Relaxed structures from a DFT study of these cases:
- an O vacancy with added H near the interface of amorphous SiO2 on amorphous InGaZnO4 (model 2)
- an O vacancy near the interface of amorphous SiO2 on amorphous InGaZnO4 (model 2)

They can include metastable forms and reference structures, such as a clean host or a free molecule. Learned potentials proposed many of the starting structures, and made any amorphous part.

A periodic cell (Ga20HIn20O149Si35Zn20, charge +1), relaxed in r2SCAN:
245
Lattice="11 0 0 0 11 0 0 0 26.7144" pbc="T T T"
O 4.744 3.203 0.007
In 10.991 9.042 0.045
In 8.444 5.83 0.118
O 3.509 9.068 0.116
Zn 9.033 1.173 0.225
O 6.992 1.497 0.181
Zn 10.753 3.517 0.595
O 7.229 4.003 0.583
O 6.72 6.937 0.742
Zn 5.892 0.195 0.945
O 6.785 9.504 0.91
O 9.741 10.55 0.988
Ga 2.544 10.524 1.079
Zn 2.68 7.573 1.223
O 9.723 7.796 1.268
Zn 2.364 2.541 1.733
O 3.967 6.244 1.692
O 4.236 0.043 1.778
O 9.571 2.42 1.795
O 1.443 9.18 1.802
O 1.044 4.079 2.008
O 9.112 5.333 2.112
O 1.633 0.838 2.156
In 8.484 9.231 2.25
Zn 10.726 6.574 2.342
Zn 10.573 0.718 2.439
In 7.919 3.448 2.584
In 5.745 6.648 2.581
O 1.498 6.842 2.947
O 3.486 3.296 3.055
In 2.84 5.244 3.169
O 6.637 2.007 3.371
Ga 4.589 10.257 3.441
O 7.484 7.642 3.464
O 8.959 10.802 3.543
Ga 1.627 8.603 3.619
O 6.783 5.076 3.664
O 3.538 8.755 3.694
In 0.066 3.59 3.769
Ga 8.52 5.997 3.842
O 6.387 10.182 3.767
Zn 4.856 2.383 4.01
Zn 1.939 0.809 4.239
O 0.172 1.624 4.25
Ga 7.394 0.658 4.41
O 9.17 4.078 4.414
O 4.476 6.252 4.412
O 10.083 6.765 4.435
O 3.894 0.616 4.473
O 0.937 10.007 4.632
Zn 10.105 0.079 5.149
O 1.556 4.629 5.071
Zn 6.913 8.68 5.126
Ga 5.771 5.164 5.346
Ga 3.73 7.725 5.404
O 4.624 3.627 5.62
O 1.796 7.776 5.555
O 8.639 1.329 5.656
O 5.032 9.015 5.95
Ga 2.787 3.529 6.024
In 0.267 6.341 6.112
O 8.347 9.533 6.126
O 2.373 1.727 6.231
O 6.691 6.774 6.204
O 6.177 0.962 6.256
In 9.037 3.251 6.4
O 7.075 4.272 6.438
In 4.308 0.074 6.502
Ga 1.114 9.452 6.479
O 10.983 10.924 6.941
O 3.966 6.681 6.98
O 9.611 5.338 7.137
Zn 6.135 2.712 7.223
Zn 7.861 0.398 7.289
O 2.709 9.886 7.281
Ga 0.901 1.446 7.373
O 10.902 2.985 7.36
Ga 7.801 5.835 7.367
Zn 5.524 7.776 7.488
O 10.921 8.295 7.54
Ga 9.118 8.862 7.61
O 2.764 3.987 7.808
O 8.019 2.304 8.118
Ga 3.013 5.766 8.194
O 1.167 6.13 8.265
O 8.318 7.443 8.531
O 4.432 0.657 8.622
Zn 0.131 4.445 8.6
O 8.398 10.158 8.783
Zn 3.329 2.469 8.907
O 5.411 3.081 8.995
O 1.679 1.371 9.052
O 7.23 5.279 9.086
O 5.421 8.772 9.051
In 3.529 9.798 9.194
Ga 0.703 7.78 9.341
O 4.265 5.739 9.573
Ga 8.617 2.734 9.778
O 2.588 7.937 9.818
Ga 5.717 4.643 9.908
Ga 8.697 6.149 9.953
Zn 9.857 10.58 10.033
O 9.953 1.516 10.068
O 9.509 4.395 10.11
In 7.141 8.889 10.204
O 0.447 9.494 10.162
In 5.355 1.437 10.412
Ga 0.679 2.023 10.432
O 1.122 3.861 10.473
O 10.467 6.888 10.492
O 3.711 2.69 10.926
Ga 3.842 7.002 10.858
O 7.402 2.178 11.112
O 3.381 10.61 11.112
O 6.169 10.65 11.206
O 7.898 7.069 11.366
Zn 10.909 5.056 11.455
O 8.742 9.702 11.519
Ga 2.718 4.008 11.647
O 5.936 4.795 11.73
O 5.274 7.851 11.671
O 2.901 5.827 11.923
In 1.492 10.136 11.868
O 0.742 1.082 11.978
In 7.745 0.423 12.371
In 9.631 7.881 12.447
In 4.677 9.704 12.442
Zn 6.787 3.382 12.705
O 2.78 8.503 12.86
In 6.473 6.438 13.012
O 0 6.072 13.08
O 1.811 3.643 13.166
Zn 1.794 6.832 13.155
O 6.124 1.71 13.373
O 0.135 9.097 13.352
O 7.986 4.479 13.762
H 3.06 8.616 13.796
In 1.042 1.806 13.891
O 8.304 7.41 14.025
O 1.9 10.858 14.005
O 10.271 3.092 14.081
O 8.405 0.067 14.204
O 5.167 10.463 14.22
Si 5.332 1.007 14.627
In 0.762 4.699 14.68
Si 0.788 9.875 14.654
Si 8.988 3.773 14.804
O 3.866 1.72 14.856
O 1.938 6.361 15.198
Si 5.312 7.266 15.309
O 3.869 8.074 15.251
O 10.764 10.944 15.335
Si 9.163 10.635 15.523
O 1.63 2.968 15.628
Si 8.079 7.86 15.566
O 6.514 8.281 15.733
O 1.397 8.86 15.734
O 8.154 2.833 15.793
O 9.87 4.848 15.835
O 9.096 9.06 15.882
O 6.128 1.195 16.038
Si 3.171 2.607 16.025
Si 2.458 7.671 16.017
O 4.128 3.89 16.202
O 5.083 6.233 16.524
Si 7.533 1.64 16.698
O 8.314 6.691 16.669
O 8.6 0.438 16.791
Si 9.35 5.605 17.238
Si 4.784 4.863 17.304
O 2.998 1.794 17.398
O 2.707 7.589 17.588
O 6.167 4.37 17.918
O 10.531 6.306 18.083
O 7.395 2.156 18.215
O 8.714 4.49 18.186
O 0.678 0.775 18.334
O 3.749 4.984 18.526
Si 1.978 1.747 18.639
Si 7.4 3.694 18.692
O 1.414 3.189 19.125
Si 2.643 7.968 19.168
O 9.884 9.76 19.256
Si 10.847 0.056 19.54
O 3.046 9.498 19.452
Si 10.895 6.598 19.665
O 1.163 7.586 19.668
O 2.909 1.12 19.806
O 3.668 7.083 20.025
Si 3.854 5.487 20.07
O 9.913 1.147 20.311
O 7.352 3.775 20.289
O 0.188 5.167 20.384
Si 1.3 3.982 20.543
O 9.741 7.435 20.451
Si 2.596 10.683 20.471
Si 9.314 8.997 20.616
O 0.998 10.572 20.588
O 5.283 5.26 20.714
O 2.707 4.707 20.889
O 7.724 9.054 20.977
Si 6.448 4.446 21.45
O 1.016 2.885 21.706
Si 9.406 0.616 21.769
O 9.854 10.008 21.824
O 7.786 0.561 21.877
O 3.239 10.667 21.924
Si 7.249 10.04 22.212
O 5.768 3.263 22.303
O 7.284 5.478 22.333
O 5.656 9.914 22.295
O 10.072 1.555 22.895
Si 4.411 10.642 23.013
Si 0.499 2.298 23.124
O 9.605 5.013 23.406
O 8.792 7.428 23.371
O 4.919 1.089 23.519
Si 8.247 5.903 23.554
Si 5.281 2.644 23.686
O 7.849 9.771 23.703
O 1.403 1.253 24.005
O 3.913 3.36 24.234
O 0.498 3.515 24.171
O 0.932 6.035 24.286
O 3.835 9.861 24.294
Si 8.867 8.697 24.377
Si 10.778 4.909 24.485
O 6.445 2.9 24.798
O 3.23 7.318 24.825
O 10.314 9.188 24.823
O 7.577 5.674 24.977
Si 3.991 8.658 25.346
Si 2.042 6.379 25.409
O 5.581 8.361 25.444
Si 1.198 1.282 25.63
Si 3.44 3.536 25.763
O 8.16 8.239 25.794
O 10.248 4.907 26.042
O 2.714 4.963 25.96
O 10.774 1.85 26.161
O 1.52 10.824 26.248
O 2.363 2.364 26.282
Si 6.361 2.961 26.418
Si 6.734 8.279 26.541
O 1.295 7.167 26.608

A periodic cell (Ga20HIn20O149Si35Zn20, charge +1), relaxed in r2SCAN:
245
Lattice="11 0 0 0 11 0 0 0 26.7144" pbc="T T T"
O 4.767 3.215 0.005
In 0.012 9.06 0.039
In 8.453 5.845 0.114
O 3.533 9.084 0.108
Zn 9.05 1.196 0.237
O 7.015 1.508 0.184
Zn 10.768 3.543 0.613
O 7.256 4.013 0.576
O 6.726 6.952 0.724
Zn 5.914 0.207 0.946
O 6.814 9.521 0.903
O 9.766 10.57 0.986
Ga 2.569 10.534 1.076
Zn 2.702 7.586 1.217
O 9.748 7.824 1.265
Zn 2.39 2.562 1.734
O 3.99 6.264 1.685
O 4.256 0.061 1.775
O 9.591 2.437 1.807
O 1.477 9.19 1.804
O 1.064 4.09 2.021
O 1.651 0.856 2.142
O 9.129 5.36 2.104
Zn 10.746 6.603 2.344
In 8.514 9.264 2.25
Zn 10.597 0.742 2.442
In 7.944 3.476 2.594
In 5.766 6.678 2.574
O 1.524 6.853 2.947
O 3.536 3.326 3.022
In 2.87 5.262 3.172
O 6.657 2.045 3.385
O 7.509 7.678 3.441
Ga 4.62 10.288 3.442
O 8.988 10.844 3.545
Ga 1.678 8.609 3.621
O 6.806 5.109 3.654
O 3.587 8.779 3.697
In 0.102 3.608 3.794
Ga 8.541 6.028 3.837
O 6.417 10.226 3.764
Zn 4.874 2.423 4.025
Zn 1.979 0.815 4.201
O 0.237 1.643 4.272
Ga 7.42 0.706 4.432
O 9.202 4.105 4.412
O 4.497 6.282 4.402
O 10.107 6.804 4.418
O 3.91 0.646 4.47
O 0.978 10.02 4.618
Zn 10.135 0.115 5.15
O 1.587 4.651 5.089
Zn 6.941 8.722 5.102
Ga 5.783 5.194 5.337
Ga 3.783 7.749 5.42
O 4.628 3.674 5.623
O 1.855 7.789 5.554
O 8.686 1.383 5.664
O 5.069 9.057 5.972
Ga 2.827 3.613 6.094
In 0.275 6.356 6.103
O 6.738 6.818 6.136
O 8.361 9.596 6.109
O 6.212 1.002 6.249
O 2.491 1.789 6.313
In 9.085 3.307 6.428
O 7.075 4.288 6.417
In 4.329 0.129 6.506
Ga 1.162 9.46 6.455
O 0.028 10.932 6.931
O 4.087 6.675 6.979
O 9.595 5.363 7.088
Zn 7.903 0.449 7.291
Zn 6.182 2.737 7.257
O 10.989 2.986 7.309
Ga 7.81 5.86 7.307
O 2.736 9.919 7.283
Ga 0.971 1.429 7.356
Zn 5.622 7.81 7.478
O 10.94 8.316 7.48
Ga 9.148 8.89 7.564
O 2.783 4.126 7.891
O 8.063 2.351 8.127
O 1.194 6.162 8.152
Ga 3.089 6.015 8.32
Zn 0.747 4.278 8.475
O 8.355 7.469 8.472
O 4.5 0.605 8.626
O 8.459 10.182 8.772
Zn 3.404 2.501 8.903
O 5.402 3.05 9.015
O 7.209 5.329 9.025
O 1.727 1.431 9.051
O 5.484 8.69 9.113
Ga 0.737 7.772 9.25
In 3.614 9.728 9.174
O 2.675 7.776 9.569
O 4.263 5.759 9.746
Ga 8.613 2.737 9.818
Ga 8.778 6.107 9.827
Ga 5.719 4.645 9.869
Zn 9.957 10.586 9.994
O 9.97 1.523 10.06
O 0.547 9.483 10.087
In 7.237 8.915 10.172
Ga 0.694 2.01 10.44
O 1.131 3.855 10.431
O 9.343 4.379 10.358
O 10.537 6.864 10.4
In 5.261 1.292 10.507
O 3.704 2.662 10.957
O 7.361 2.077 11.086
Ga 3.759 7.05 11.08
O 3.558 10.646 11.081
O 8.03 7.108 11.224
O 6.192 10.5 11.305
Zn 10.896 5.031 11.411
O 8.872 9.698 11.499
Ga 2.725 3.99 11.656
O 6.012 4.708 11.699
In 1.627 10.107 11.784
O 0.744 0.999 11.949
O 5.358 7.691 11.923
O 2.864 5.759 12.054
In 7.775 0.369 12.318
In 9.758 7.88 12.337
O 2.81 8.38 12.328
In 4.621 9.566 12.599
Zn 6.797 3.277 12.68
In 6.799 6.315 12.736
O 10.987 6.097 13.021
O 1.698 3.561 13.084
Zn 1.773 6.996 13.179
O 6.109 1.66 13.382
O 0.277 8.998 13.355
O 7.92 4.521 13.75
In 0.981 1.748 13.869
O 8.246 7.414 13.891
O 2.028 10.82 13.922
O 10.217 3.123 14.047
O 8.561 0.338 14.12
O 5.133 10.461 14.313
H 5.511 6.33 14.408
In 0.743 4.707 14.577
Si 0.918 9.862 14.597
Si 5.344 1.006 14.672
Si 8.956 3.814 14.784
O 3.927 1.807 14.922
O 1.824 6.419 15.18
O 10.877 10.981 15.208
O 3.87 7.989 15.342
Si 8.084 7.908 15.433
Si 9.259 10.734 15.395
O 1.59 2.969 15.565
Si 5.269 7.246 15.603
O 6.506 8.266 15.634
O 9.084 9.144 15.625
O 8.11 2.889 15.774
O 9.838 4.878 15.81
O 1.439 8.936 15.794
Si 3.133 2.699 16.013
Si 2.41 7.671 16.034
O 6.196 1.161 16.065
O 3.961 4.089 16.188
O 8.383 6.815 16.578
O 8.728 0.481 16.708
Si 7.607 1.644 16.682
O 5.203 6.285 16.875
Si 9.317 5.66 17.197
O 2.986 1.926 17.411
Si 4.704 4.837 17.412
O 2.648 7.527 17.608
O 5.994 4.071 17.93
O 8.522 4.628 18.111
O 10.498 6.288 18.094
O 7.565 2.129 18.218
O 0.673 0.827 18.335
O 3.679 4.95 18.632
Si 1.974 1.796 18.653
Si 7.357 3.658 18.676
O 1.408 3.22 19.177
Si 2.605 7.954 19.179
O 9.881 9.794 19.246
O 3.014 9.492 19.423
Si 10.844 0.092 19.537
Si 10.857 6.597 19.676
O 1.127 7.582 19.688
O 2.923 1.121 19.777
O 3.638 7.095 20.058
Si 3.813 5.5 20.157
O 9.914 1.174 20.326
O 7.327 3.782 20.269
O 0.144 5.175 20.41
O 9.703 7.457 20.433
Si 2.596 10.688 20.447
Si 1.27 4.006 20.595
Si 9.305 9.024 20.603
O 0.997 10.598 20.575
O 5.262 5.275 20.76
O 2.658 4.749 20.989
O 7.715 9.086 20.962
Si 6.449 4.45 21.454
O 0.991 2.886 21.731
Si 9.405 0.631 21.779
O 9.854 10.023 21.815
O 7.784 0.579 21.882
O 3.248 10.663 21.894
Si 7.25 10.056 22.213
O 5.782 3.26 22.305
O 7.314 5.473 22.318
O 5.659 9.922 22.297
O 10.063 1.554 22.922
Si 4.406 10.647 23.002
Si 0.489 2.299 23.152
O 9.632 5.03 23.405
O 8.8 7.439 23.358
O 4.907 1.095 23.51
Si 8.267 5.91 23.547
Si 5.29 2.645 23.689
O 7.863 9.78 23.696
O 1.405 1.256 24.017
O 3.929 3.374 24.236
O 0.502 3.519 24.194
O 0.96 6.038 24.285
O 3.823 9.861 24.275
Si 8.883 8.705 24.369
Si 10.797 4.924 24.495
O 6.459 2.892 24.796
O 3.263 7.318 24.827
O 10.331 9.194 24.813
O 7.592 5.678 24.965
Si 4.01 8.67 25.338
Si 2.067 6.387 25.41
O 5.605 8.4 25.429
Si 1.213 1.293 25.645
Si 3.46 3.545 25.767
O 8.179 8.244 25.785
O 10.264 4.928 26.049
O 2.731 4.97 25.967
O 10.796 1.868 26.18
O 2.388 2.369 26.283
O 1.534 10.83 26.251
Si 6.383 2.97 26.418
Si 6.753 8.3 26.533
O 1.317 7.185 26.601

A periodic cell (Ga20HIn20O149Si35Zn20, net moment 1 μB), relaxed in r2SCAN:
245
Lattice="11 0 0 0 11 0 0 0 26.7144" pbc="T T T"
O 6.97 1.438 0.143
In 8.383 5.769 0.084
In 10.986 9.03 0.07
O 3.514 9.064 0.142
Zn 9.012 1.15 0.227
O 7.232 3.94 0.526
Zn 10.711 3.508 0.614
O 6.702 6.905 0.737
O 6.796 9.481 0.909
Zn 5.89 0.169 0.997
O 9.736 10.541 0.992
Ga 2.532 10.526 1.104
Zn 2.659 7.571 1.242
O 9.726 7.807 1.3
Zn 2.335 2.55 1.731
O 3.95 6.247 1.689
O 4.217 0.046 1.799
O 9.519 2.399 1.778
O 1.438 9.176 1.815
O 0.998 4.072 2.018
O 9.06 5.32 2.089
O 1.61 0.847 2.159
In 8.483 9.224 2.272
Zn 10.548 0.727 2.447
Zn 10.695 6.547 2.354
In 7.877 3.428 2.583
In 5.714 6.659 2.591
O 1.476 6.832 2.939
O 3.522 3.329 2.959
In 2.829 5.245 3.189
O 6.582 1.99 3.354
O 7.458 7.635 3.459
Ga 4.545 10.261 3.469
O 8.92 10.817 3.54
O 6.736 5.061 3.639
Ga 1.614 8.585 3.643
O 3.519 8.753 3.719
In 0.047 3.61 3.803
Ga 8.477 5.974 3.834
O 6.345 10.18 3.765
Zn 4.799 2.391 4.018
O 0.144 1.636 4.247
Zn 1.899 0.825 4.269
Ga 7.34 0.662 4.431
O 9.127 4.06 4.4
O 4.426 6.257 4.415
O 10.056 6.722 4.422
O 3.84 0.624 4.495
O 0.899 10.009 4.62
O 1.528 4.636 5.079
Zn 6.861 8.672 5.123
Zn 10.068 0.093 5.151
Ga 5.712 5.138 5.329
Ga 3.701 7.711 5.46
O 1.774 7.772 5.545
O 8.611 1.344 5.647
O 4.547 3.639 5.593
O 5.013 9.004 5.988
Ga 2.748 3.611 6.136
In 0.23 6.325 6.122
O 6.629 6.732 6.128
O 8.29 9.567 6.096
O 6.153 0.958 6.228
O 2.343 1.792 6.287
In 9.014 3.245 6.414
O 7.022 4.221 6.402
In 4.278 0.068 6.517
Ga 1.07 9.473 6.466
O 10.963 10.964 6.932
O 3.951 6.654 7.024
O 9.531 5.307 7.12
Zn 7.84 0.388 7.283
Zn 6.13 2.682 7.254
Ga 7.72 5.797 7.319
O 2.67 9.873 7.268
Ga 0.869 1.476 7.419
O 10.866 3.013 7.419
O 10.846 8.305 7.436
Zn 5.536 7.726 7.507
Ga 9.034 8.834 7.57
O 2.783 4.104 7.898
O 8.022 2.265 8.129
O 1.034 6.078 8.183
Ga 2.942 5.944 8.362
O 8.18 7.411 8.372
O 4.412 0.581 8.594
Zn 10.972 4.489 8.682
O 8.356 10.126 8.777
Zn 3.322 2.494 8.866
O 5.375 3.039 8.988
O 7.17 5.242 9.048
O 1.652 1.421 9.09
O 5.377 8.655 9.112
Ga 0.627 7.796 9.226
In 3.518 9.689 9.181
O 2.542 7.721 9.532
Ga 8.577 2.669 9.814
O 4.149 5.74 9.8
Ga 8.678 6.16 9.831
Ga 5.632 4.63 9.885
O 0.482 9.563 10.006
Zn 9.817 10.561 10.023
O 9.948 1.489 10.163
O 9.454 4.365 10.161
In 7.061 8.946 10.249
O 10.298 7.05 10.251
In 5.249 1.309 10.432
Ga 0.676 1.971 10.524
O 3.666 2.618 10.847
O 1.005 3.791 10.835
O 7.334 2.102 11.096
Ga 3.656 7.052 11.121
O 3.473 10.559 11.075
O 7.837 7.109 11.197
O 6.073 10.572 11.286
O 8.716 9.718 11.518
Ga 2.701 3.882 11.663
O 5.937 4.713 11.698
In 1.535 10.093 11.727
Zn 10.546 4.654 11.918
O 5.219 7.773 11.998
O 0.905 1.089 12.111
O 2.911 5.664 12.198
O 2.638 8.238 12.25
In 9.616 7.93 12.275
In 7.573 0.342 12.462
Zn 6.933 3.369 12.637
In 6.651 6.374 12.789
In 4.343 9.589 12.794
O 10.722 6.278 12.879
Zn 1.45 6.958 13.139
O 0.25 9.079 13.265
O 2.586 3.424 13.444
O 6.171 1.847 13.478
O 10.321 3.433 13.609
O 8.053 4.702 13.567
O 2.426 10.439 13.807
O 8.92 0.627 13.892
In 0.962 2.099 13.903
O 8.063 7.567 13.868
H 5.281 5.663 14.136
O 5.601 10.488 14.145
In 3.592 5.067 14.21
Si 1.1 9.82 14.466
Si 9.171 4.069 14.593
Si 5.593 0.995 14.735
O 0.164 0.054 15.007
O 2.262 6.483 15.015
O 4.133 1.522 15.21
Si 9.525 10.911 15.17
Si 8.119 8.098 15.399
O 9.099 9.374 15.368
O 8.343 2.985 15.477
O 4.026 8.313 15.637
O 9.86 5.013 15.745
O 1.376 8.834 15.713
O 1.637 2.467 15.755
O 6.589 8.381 15.844
O 6.57 1.136 16.035
Si 2.529 7.747 16.002
Si 3.172 2.422 16.132
O 3.906 3.973 16.142
O 9.145 0.695 16.524
Si 7.97 1.8 16.505
O 8.669 7.122 16.545
Si 5.277 7.863 16.614
O 5.181 6.206 16.697
Si 9.394 5.797 17.089
Si 4.713 4.793 17.345
O 2.576 7.491 17.594
O 3.203 1.95 17.667
O 5.975 3.95 17.818
O 7.92 2.333 18.028
O 8.367 4.948 17.997
O 10.572 6.243 18.11
O 0.767 0.794 18.39
Si 7.417 3.771 18.539
O 3.706 4.933 18.577
Si 2.041 1.78 18.77
O 1.423 3.201 19.231
Si 2.59 7.94 19.156
O 9.876 9.79 19.241
O 2.993 9.485 19.392
Si 10.87 0.064 19.543
Si 10.87 6.577 19.678
O 1.146 7.561 19.744
O 2.899 1.097 19.968
O 3.671 7.09 19.989
O 7.335 3.795 20.146
Si 3.836 5.495 20.099
O 9.947 1.152 20.334
O 9.707 7.444 20.422
O 0.151 5.171 20.456
Si 2.572 10.61 20.497
Si 1.286 4.016 20.624
Si 9.306 9.008 20.594
O 0.975 10.509 20.606
O 5.29 5.277 20.695
O 2.69 4.764 20.962
O 7.715 9.069 20.96
Si 6.48 4.438 21.366
Si 9.416 0.612 21.779
O 1.019 2.911 21.777
O 9.842 9.999 21.822
O 7.793 0.559 21.89
O 3.216 10.451 21.94
O 5.806 3.269 22.248
O 7.356 5.446 22.241
Si 7.263 10.033 22.221
O 5.673 9.896 22.319
O 10.065 1.547 22.918
Si 4.402 10.607 23.005
Si 0.488 2.293 23.169
O 4.842 1.112 23.373
O 9.628 4.994 23.401
O 8.794 7.404 23.358
Si 8.259 5.872 23.512
Si 5.271 2.639 23.615
O 7.867 9.748 23.707
O 1.394 1.233 24.021
O 3.921 3.371 24.193
O 0.491 3.498 24.23
O 0.937 6.024 24.29
Si 8.871 8.661 24.381
O 3.88 9.908 24.354
Si 10.78 4.905 24.505
O 6.434 2.821 24.744
O 3.217 7.35 24.815
O 10.315 9.147 24.838
O 7.549 5.625 24.913
Si 2.051 6.385 25.406
Si 3.995 8.668 25.373
O 5.58 8.338 25.454
Si 1.197 1.274 25.65
Si 3.446 3.53 25.729
O 8.155 8.181 25.787
O 2.742 4.968 25.932
O 10.227 4.912 26.05
O 10.771 1.835 26.18
O 2.363 2.37 26.263
O 1.525 10.816 26.259
Si 6.354 2.901 26.367
Si 6.735 8.255 26.549
O 1.296 7.159 26.606
O 4.75 3.177 26.671

A periodic cell (Ga20HIn20O149Si35Zn20, charge -1), relaxed in r2SCAN:
245
Lattice="11 0 0 0 11 0 0 0 26.7144" pbc="T T T"
O 6.958 1.431 0.145
In 8.377 5.753 0.067
In 10.974 9.031 0.064
O 3.507 9.058 0.146
Zn 9.002 1.147 0.214
O 7.216 3.936 0.525
Zn 10.705 3.498 0.604
O 6.701 6.893 0.73
O 6.798 9.474 0.896
Zn 5.889 0.159 1.009
O 9.725 10.543 0.984
Ga 2.52 10.528 1.095
Zn 2.648 7.572 1.241
O 9.72 7.812 1.299
Zn 2.32 2.549 1.724
O 3.946 6.245 1.667
O 4.206 0.049 1.789
O 9.504 2.396 1.755
O 1.414 9.183 1.799
O 0.985 4.072 2.007
O 9.051 5.318 2.07
O 1.601 0.848 2.151
Zn 10.692 6.537 2.333
In 8.476 9.225 2.273
Zn 10.536 0.73 2.441
In 7.873 3.427 2.577
In 5.71 6.65 2.578
O 3.526 3.338 2.923
O 1.474 6.837 2.915
In 2.83 5.25 3.177
O 6.575 1.993 3.343
O 7.45 7.635 3.45
Ga 4.532 10.265 3.463
O 8.907 10.822 3.534
O 6.734 5.063 3.638
Ga 1.58 8.595 3.628
O 3.487 8.766 3.685
O 6.337 10.187 3.729
In 0.049 3.623 3.806
Ga 8.471 5.976 3.819
Zn 4.791 2.405 3.998
O 0.125 1.643 4.222
Zn 1.884 0.835 4.281
Ga 7.324 0.665 4.431
O 9.119 4.064 4.382
O 4.433 6.275 4.383
O 10.057 6.72 4.386
O 3.834 0.637 4.481
O 0.863 10.02 4.604
Zn 10.055 0.101 5.148
O 1.533 4.651 5.051
Zn 6.856 8.676 5.11
Ga 5.705 5.157 5.337
Ga 3.682 7.733 5.416
O 1.749 7.787 5.514
O 8.605 1.351 5.637
O 4.534 3.658 5.558
O 5.001 9.021 5.927
Ga 2.742 3.618 6.12
In 0.211 6.353 6.106
O 6.63 6.739 6.148
O 8.291 9.538 6.085
O 6.166 0.955 6.203
O 2.311 1.808 6.245
In 8.994 3.261 6.398
O 7.006 4.229 6.409
In 4.287 0.078 6.5
Ga 1.03 9.485 6.456
O 10.957 10.992 6.928
O 3.942 6.666 6.954
O 9.517 5.335 7.085
Zn 6.141 2.666 7.249
O 2.653 9.889 7.202
Zn 7.858 0.392 7.288
Ga 0.863 1.506 7.415
O 10.857 3.041 7.374
Ga 7.714 5.808 7.356
O 10.809 8.309 7.42
Zn 5.505 7.753 7.484
Ga 8.978 8.82 7.6
O 2.783 4.121 7.872
O 8.05 2.275 8.126
O 1.021 6.077 8.143
Ga 2.946 5.96 8.31
O 8.14 7.41 8.453
O 4.376 0.612 8.555
Zn 10.921 4.525 8.633
O 8.35 10.154 8.759
Zn 3.303 2.556 8.916
O 5.364 3.012 8.957
O 5.4 8.819 8.998
O 1.627 1.493 9.09
O 7.247 5.171 9.062
In 3.465 9.714 9.12
Ga 0.615 7.783 9.214
O 2.548 7.716 9.418
O 4.271 5.809 9.646
Ga 8.621 2.677 9.809
Ga 5.657 4.598 9.847
Ga 8.686 6.128 9.921
O 0.534 9.579 9.939
Zn 9.84 10.52 9.947
O 9.956 1.462 10.232
O 9.534 4.344 10.157
O 10.305 7.048 10.266
In 5.207 1.285 10.429
In 6.952 8.789 10.372
Ga 0.695 2.007 10.577
O 3.699 2.664 10.882
O 1.089 3.775 10.977
Ga 3.693 7.056 10.989
O 3.433 10.682 10.966
O 7.356 2.075 11.066
O 7.867 6.99 11.35
O 6.057 10.577 11.412
O 8.726 9.639 11.452
O 5.984 4.624 11.625
O 5.311 7.858 11.688
In 1.509 10.104 11.717
Ga 2.821 3.94 11.819
Zn 10.664 4.696 11.969
O 0.936 1.101 12.146
O 2.958 5.751 12.075
O 2.7 8.298 12.091
In 7.784 0.374 12.291
In 9.619 7.886 12.396
In 4.355 9.618 12.54
Zn 6.881 3.314 12.663
In 6.524 6.267 12.935
O 10.857 6.314 12.924
Zn 1.655 6.918 13.163
O 0.305 9.089 13.258
O 6.195 1.678 13.445
O 10.372 3.431 13.623
O 2.729 3.603 13.598
O 8.069 4.605 13.579
O 2.507 10.397 13.753
In 1.115 2.238 13.872
O 8.753 0.341 14.014
O 8.04 7.641 13.973
H 5.253 8.042 14.167
In 4.194 5.336 14.395
O 5.434 10.404 14.382
Si 1.168 9.834 14.464
Si 9.204 4.031 14.606
Si 5.603 1.034 14.791
O 2.705 6.846 14.899
O 0.205 0.079 14.95
O 4.128 1.494 15.198
Si 9.609 10.804 15.235
Si 5.407 8.993 15.282
O 8.45 2.889 15.488
Si 8.206 8.152 15.507
O 9.42 9.223 15.524
O 9.831 5.035 15.744
O 1.624 2.375 15.794
O 1.461 8.918 15.754
O 6.817 8.871 16.009
O 6.586 1.133 16.061
Si 3.168 2.401 16.145
Si 2.734 7.955 16.09
O 4.062 8.931 16.124
O 3.909 3.87 16.177
O 4.987 6.119 16.379
Si 8.025 1.741 16.532
O 9.159 0.595 16.573
O 8.488 7.043 16.625
Si 9.366 5.785 17.11
Si 4.721 4.841 17.265
O 2.571 7.493 17.62
O 3.207 1.838 17.66
O 6.021 4.035 17.795
O 7.901 2.29 18.039
O 8.485 4.849 18.073
O 10.558 6.314 18.081
O 0.76 0.747 18.396
Si 7.414 3.747 18.536
O 3.754 4.931 18.561
Si 2.041 1.734 18.755
O 1.423 3.165 19.193
Si 2.604 7.928 19.171
O 9.862 9.762 19.256
O 3.006 9.473 19.432
Si 10.863 0.031 19.549
Si 10.877 6.584 19.654
O 1.149 7.565 19.762
O 2.873 1.085 19.995
O 3.665 7.075 20.024
O 7.311 3.747 20.148
Si 3.849 5.479 20.071
O 9.936 1.124 20.333
O 0.158 5.155 20.395
O 9.71 7.422 20.44
Si 2.557 10.594 20.518
Si 1.291 3.999 20.574
Si 9.297 8.98 20.606
O 0.959 10.483 20.626
O 5.283 5.271 20.726
O 2.695 4.731 20.926
O 7.705 9.046 20.973
Si 6.473 4.415 21.357
O 0.999 2.91 21.747
Si 9.408 0.593 21.779
O 9.824 9.979 21.838
O 7.785 0.544 21.899
O 3.191 10.452 21.971
O 7.365 5.418 22.23
Si 7.251 10.018 22.223
O 5.808 3.249 22.255
O 5.659 9.894 22.321
O 10.061 1.538 22.911
Si 4.391 10.602 23.015
Si 0.486 2.29 23.141
O 4.834 1.104 23.394
O 9.633 4.984 23.389
O 8.791 7.39 23.352
Si 8.259 5.854 23.496
Si 5.266 2.632 23.618
O 7.845 9.729 23.715
O 1.39 1.23 24.002
O 3.917 3.371 24.191
O 0.498 3.491 24.211
O 0.935 6.02 24.284
Si 8.863 8.646 24.374
O 3.882 9.904 24.369
Si 10.784 4.894 24.491
O 6.427 2.814 24.749
O 3.212 7.345 24.817
O 10.304 9.142 24.832
O 7.549 5.606 24.898
Si 2.043 6.38 25.405
Si 3.992 8.659 25.378
O 5.574 8.321 25.455
Si 1.188 1.271 25.629
Si 3.436 3.525 25.724
O 8.153 8.158 25.78
O 2.732 4.963 25.931
O 10.226 4.899 26.036
O 10.761 1.828 26.16
O 2.35 2.367 26.249
O 1.52 10.815 26.244
Si 6.341 2.892 26.37
Si 6.735 8.243 26.544
O 1.285 7.155 26.601
O 4.736 3.168 26.67
